Relaxed crystal structures

TaNb2O7F (Cmmm), relaxed in HSE06:
{"group": "Cmmm", "cell": {"a": 6.43, "b": 10.704, "c": 3.823}, "sites": [["Ta", "2a", 0, 0, 0], ["Nb", "4i", 0, 0.3016, 0], ["O", "2d", 0, 0, 0.5], ["O", "4j", 0, 0.3155, 0.5], ["O", "8p", 0.1906, 0.1467, 0], ["F", "2b", 0.5, 0, 0]]}

Ta4Nb8O28BrF3 (Cmmm), relaxed in HSE06:
{"group": "Cmmm", "cell": {"a": 7.634, "b": 12.851, "c": 10.991}, "sites": [["Ta", "2a", 0, 0, 0], ["Ta", "2b", 0.5, 0, 0], ["Ta", "4j", 0, 0.2567, 0.5], ["Nb", "4k", 0, 0, 0.3047], ["Nb", "4l", 0, 0.5, 0.2756], ["Nb", "8n", 0, 0.2435, 0.1971], ["O", "4f", 0.25, 0.25, 0.5], ["O", "4g", 0.2484, 0, 0], ["O", "8m", 0.25, 0.25, 0.1819], ["O", "8n", 0, 0.0934, 0.1486], ["O", "8n", 0, 0.1525, 0.3562], ["O", "8n", 0, 0.3388, 0.3423], ["O", "8n", 0, 0.4019, 0.1374], ["O", "8o", 0.2517, 0, 0.2993], ["Br", "2c", 0.5, 0, 0.5], ["F", "2d", 0, 0, 0.5], ["F", "4i", 0, 0.2425, 0]]}

BiTa3Nb8O28F4 (Cmmm), relaxed in HSE06:
{"group": "Cmmm", "cell": {"a": 7.667, "b": 12.853, "c": 10.798}, "sites": [["Bi", "2a", 0, 0, 0], ["Ta", "2b", 0.5, 0, 0], ["Ta", "4j", 0, 0.2511, 0.5], ["Nb", "4k", 0, 0, 0.3065], ["Nb", "4l", 0, 0.5, 0.3014], ["Nb", "8n", 0, 0.2511, 0.1999], ["O", "4f", 0.25, 0.25, 0.5], ["O", "4g", 0.2566, 0, 0], ["O", "8m", 0.25, 0.25, 0.1863], ["O", "8n", 0, 0.095, 0.1552], ["O", "8n", 0, 0.1554, 0.3554], ["O", "8n", 0, 0.3456, 0.3529], ["O", "8n", 0, 0.4044, 0.1468], ["O", "8o", 0.251, 0, 0.317], ["F", "2c", 0.5, 0, 0.5], ["F", "2d", 0, 0, 0.5], ["F", "4i", 0, 0.2455, 0]]}

Ta4Nb7O24(PO4)F4 (Cmm2), relaxed in HSE06:
{"group": "Cmm2", "cell": {"a": 7.565, "b": 12.993, "c": 10.803}, "sites": [["Ta", "2a", 0, 0, 0], ["Ta", "2b", 0, 0.5, 0.0141], ["Ta", "4e", 0, 0.252, 0.4956], ["Nb", "2a", 0, 0, 0.2982], ["Nb", "2a", 0, 0, 0.6953], ["Nb", "2b", 0, 0.5, 0.305], ["Nb", "4e", 0, 0.2465, 0.1945], ["Nb", "4e", 0, 0.2466, 0.7945], ["P", "2b", 0, 0.5, 0.7505], ["O", "4c", 0.25, 0.25, 0.1773], ["O", "4c", 0.25, 0.25, 0.492], ["O", "4c", 0.25, 0.25, 0.8156], ["O", "4d", 0.2499, 0, 0.293], ["O", "4d", 0.25, 0, 0.9923], ["O", "4d", 0.3134, 0, 0.6927], ["O", "4e", 0, 0.0914, 0.8443], ["O", "4e", 0, 0.0957, 0.1396], ["O", "4e", 0, 0.1415, 0.6383], ["O", "4e", 0, 0.1524, 0.347], ["O", "4e", 0, 0.3264, 0.6468], ["O", "4e", 0, 0.3418, 0.3478], ["O", "4e", 0, 0.4015, 0.1431], ["O", "4e", 0, 0.4085, 0.8508], ["F", "2a", 0, 0, 0.4911], ["F", "2b", 0, 0.5, 0.477], ["F", "4e", 0, 0.2492, 0.9945]]}

Ta4Nb7AsO28F4 (Cmm2), relaxed in HSE06:
{"group": "Cmm2", "cell": {"a": 7.586, "b": 12.746, "c": 10.791}, "sites": [["Ta", "2a", 0, 0, 0], ["Ta", "2b", 0, 0.5, 0.0133], ["Ta", "4e", 0, 0.2583, 0.5059], ["Nb", "2a", 0, 0, 0.3045], ["Nb", "2a", 0, 0, 0.6993], ["Nb", "2b", 0, 0.5, 0.3058], ["Nb", "4e", 0, 0.2459, 0.2021], ["Nb", "4e", 0, 0.2515, 0.8029], ["As", "2b", 0, 0.5, 0.7245], ["O", "4c", 0.25, 0.25, 0.1815], ["O", "4c", 0.25, 0.25, 0.5002], ["O", "4c", 0.25, 0.25, 0.8125], ["O", "4d", 0.2494, 0, 0.3058], ["O", "4d", 0.2501, 0, 0.9988], ["O", "4d", 0.2641, 0, 0.6972], ["O", "4e", 0, 0.0953, 0.1469], ["O", "4e", 0, 0.0949, 0.8522], ["O", "4e", 0, 0.1544, 0.3562], ["O", "4e", 0, 0.1567, 0.6473], ["O", "4e", 0, 0.3434, 0.3522], ["O", "4e", 0, 0.3544, 0.6475], ["O", "4e", 0, 0.4017, 0.1467], ["O", "4e", 0, 0.4072, 0.8528], ["F", "2a", 0, 0, 0.5054], ["F", "2b", 0, 0.5, 0.4838], ["F", "4e", 0, 0.2508, 0.9949]]}

Ta4Nb8O28ClF3 (Cmmm), relaxed in HSE06:
{"group": "Cmmm", "cell": {"a": 7.64, "b": 12.862, "c": 10.9}, "sites": [["Ta", "2a", 0, 0, 0], ["Ta", "2b", 0.5, 0, 0], ["Ta", "4j", 0, 0.2544, 0.5], ["Nb", "4k", 0, 0, 0.3038], ["Nb", "4l", 0, 0.5, 0.2822], ["Nb", "8n", 0, 0.2453, 0.1975], ["O", "4f", 0.25, 0.25, 0.5], ["O", "4g", 0.2488, 0, 0], ["O", "8m", 0.25, 0.25, 0.1829], ["O", "8n", 0, 0.094, 0.1481], ["O", "8n", 0, 0.153, 0.3557], ["O", "8n", 0, 0.3405, 0.3451], ["O", "8n", 0, 0.4026, 0.1398], ["O", "8o", 0.2512, 0, 0.3031], ["Cl", "2c", 0.5, 0, 0.5], ["F", "2d", 0, 0, 0.5], ["F", "4i", 0, 0.2446, 0]]}

Ta3Nb8SbO28F4 (Cmmm), relaxed in HSE06:
{"group": "Cmmm", "cell": {"a": 7.633, "b": 12.857, "c": 10.705}, "sites": [["Ta", "2a", 0, 0, 0], ["Ta", "4j", 0, 0.25, 0.5], ["Nb", "4k", 0, 0, 0.302], ["Nb", "4l", 0, 0.5, 0.3023], ["Nb", "8n", 0, 0.2495, 0.1979], ["Sb", "2b", 0.5, 0, 0], ["O", "4f", 0.25, 0.25, 0.5], ["O", "4g", 0.2489, 0, 0], ["O", "8m", 0.25, 0.25, 0.1841], ["O", "8n", 0, 0.0955, 0.147], ["O", "8n", 0, 0.1549, 0.3535], ["O", "8n", 0, 0.3452, 0.3523], ["O", "8n", 0, 0.4062, 0.1472], ["O", "8o", 0.2495, 0, 0.3167], ["F", "2c", 0.5, 0, 0.5], ["F", "2d", 0, 0, 0.5], ["F", "4i", 0, 0.2512, 0]]}

TaNb2O7F (Cmm2), no spin, relaxed in HSE06:
{"group": "Cmm2", "cell": {"a": 6.414, "b": 10.686, "c": 3.889}, "sites": [["Ta", "2a", 0, 0, 0.035], ["Nb", "4e", 0, 0.3021, 0.0404], ["O", "2a", 0, 0, 0.5084], ["O", "4e", 0, 0.3123, 0.4951], ["O", "8f", 0.1915, 0.1462, 0.0037], ["F", "2b", 0, 0.5, -0.0012]]}
